Relaxed crystal structures

BiSF (R-3m), relaxed in r2SCAN+D4:
{"group": "R-3m", "cell": {"a": 3.971, "c": 28.935}, "sites": [["Bi", "6c", 0, 0, 0.3995], ["S", "6c", 0, 0, 0.1161], ["F", "6c", 0, 0, 0.6965]]}

Bi2TeS2 (C2/m), relaxed in r2SCAN+D4:
{"group": "C2/m", "cell": {"a": 13.942, "b": 4.188, "c": 12.5, "beta": 128.04}, "sites": [["Bi", "4i", 0.4076, 0, 0.1085], ["Bi", "4i", 0.7934, 0, 0.3965], ["Te", "2a", 0, 0, 0], ["Te", "2d", 0, 0.5, 0.5], ["S", "4i", 0.205, 0, 0.8604], ["S", "4i", 0.1389, 0, 0.356]]}

BiAsTeS2 (P21/c), relaxed in r2SCAN+D4:
{"group": "P2_1/n", "cell": {"a": 12.988, "b": 9.81, "c": 4.309, "beta": 88.58}, "sites": [["Bi", "4e", 0.2529, 0.1435, 0.916], ["As", "4e", 0.4551, 0.3237, 0.3576], ["S", "4e", 0.3966, 0.114, 0.4683], ["S", "4e", 0.3286, 0.3852, 0.0242], ["Te", "4e", 0.107, 0.2855, 0.5019]]}

Bi2As2TeS5 (P-1), relaxed in r2SCAN+D4:
{"group": "P-1", "cell": {"a": 12.607, "b": 9.775, "c": 4.25, "alpha": 90.19, "beta": 88.15, "gamma": 91.09}, "sites": [["Bi", "2i", 0.2578, 0.1455, 0.9154], ["Bi", "2i", 0.7429, 0.3484, 0.419], ["As", "2i", 0.4725, 0.3156, 0.3496], ["As", "2i", 0.954, 0.1772, 0.8591], ["Te", "2i", 0.1096, 0.2927, 0.4995], ["S", "2i", 0.4012, 0.108, 0.4513], ["S", "2i", 0.3439, 0.3864, 0.0184], ["S", "2i", 0.8914, 0.386, 0.9752], ["S", "2i", 0.8235, 0.1098, 0.528], ["S", "2i", 0.6071, 0.2267, 0.0376]]}

BiAsTeSe2 (P21/c), relaxed in r2SCAN+D4:
{"group": "P2_1/n", "cell": {"a": 13.303, "b": 10.188, "c": 4.359, "beta": 88.63}, "sites": [["Bi", "4e", 0.2503, 0.1597, 0.9473], ["As", "4e", 0.4652, 0.3227, 0.3763], ["Se", "4e", 0.3963, 0.111, 0.4878], ["Se", "4e", 0.3351, 0.4002, 0.0343], ["Te", "4e", 0.1078, 0.2933, 0.5234]]}

BiSbTeS2 (P21/c), relaxed in r2SCAN+D4:
{"group": "P2_1/n", "cell": {"a": 13.479, "b": 10.005, "c": 4.263, "beta": 89.69}, "sites": [["Bi", "4e", 0.2621, 0.154, 0.9165], ["Sb", "4e", 0.4694, 0.3287, 0.3858], ["S", "4e", 0.3967, 0.1091, 0.4692], ["S", "4e", 0.3372, 0.3923, -0.0049], ["Te", "4e", 0.1175, 0.2934, 0.4876]]}

Bi2Sb2TeS5 (P-1), relaxed in r2SCAN+D4:
{"group": "P-1", "cell": {"a": 13.152, "b": 9.922, "c": 4.195, "alpha": 90.33, "beta": 89.4, "gamma": 91.83}, "sites": [["Bi", "2i", 0.2678, 0.1495, 0.9096], ["Bi", "2i", 0.7542, 0.3355, 0.428], ["Sb", "2i", 0.4854, 0.322, 0.3705], ["Sb", "2i", 0.9702, 0.1721, 0.9016], ["Te", "2i", 0.1209, 0.2974, 0.4873], ["S", "2i", 0.402, 0.1019, 0.4524], ["S", "2i", 0.3511, 0.3912, 0.9929], ["S", "2i", 0.8938, 0.39, 0.9868], ["S", "2i", 0.832, 0.1009, 0.5064], ["S", "2i", 0.6194, 0.219, 0.0251]]}

BiAsTeS2 (P21/c), relaxed in r2SCAN:
{"group": "P2_1/n", "cell": {"a": 13.029, "b": 10.016, "c": 4.388, "beta": 88.46}, "sites": [["Bi", "4e", 0.2517, 0.1448, 0.8972], ["As", "4e", 0.4515, 0.3214, 0.3478], ["S", "4e", 0.395, 0.1152, 0.4612], ["S", "4e", 0.3254, 0.38, 0.0198], ["Te", "4e", 0.1045, 0.282, 0.4982]]}
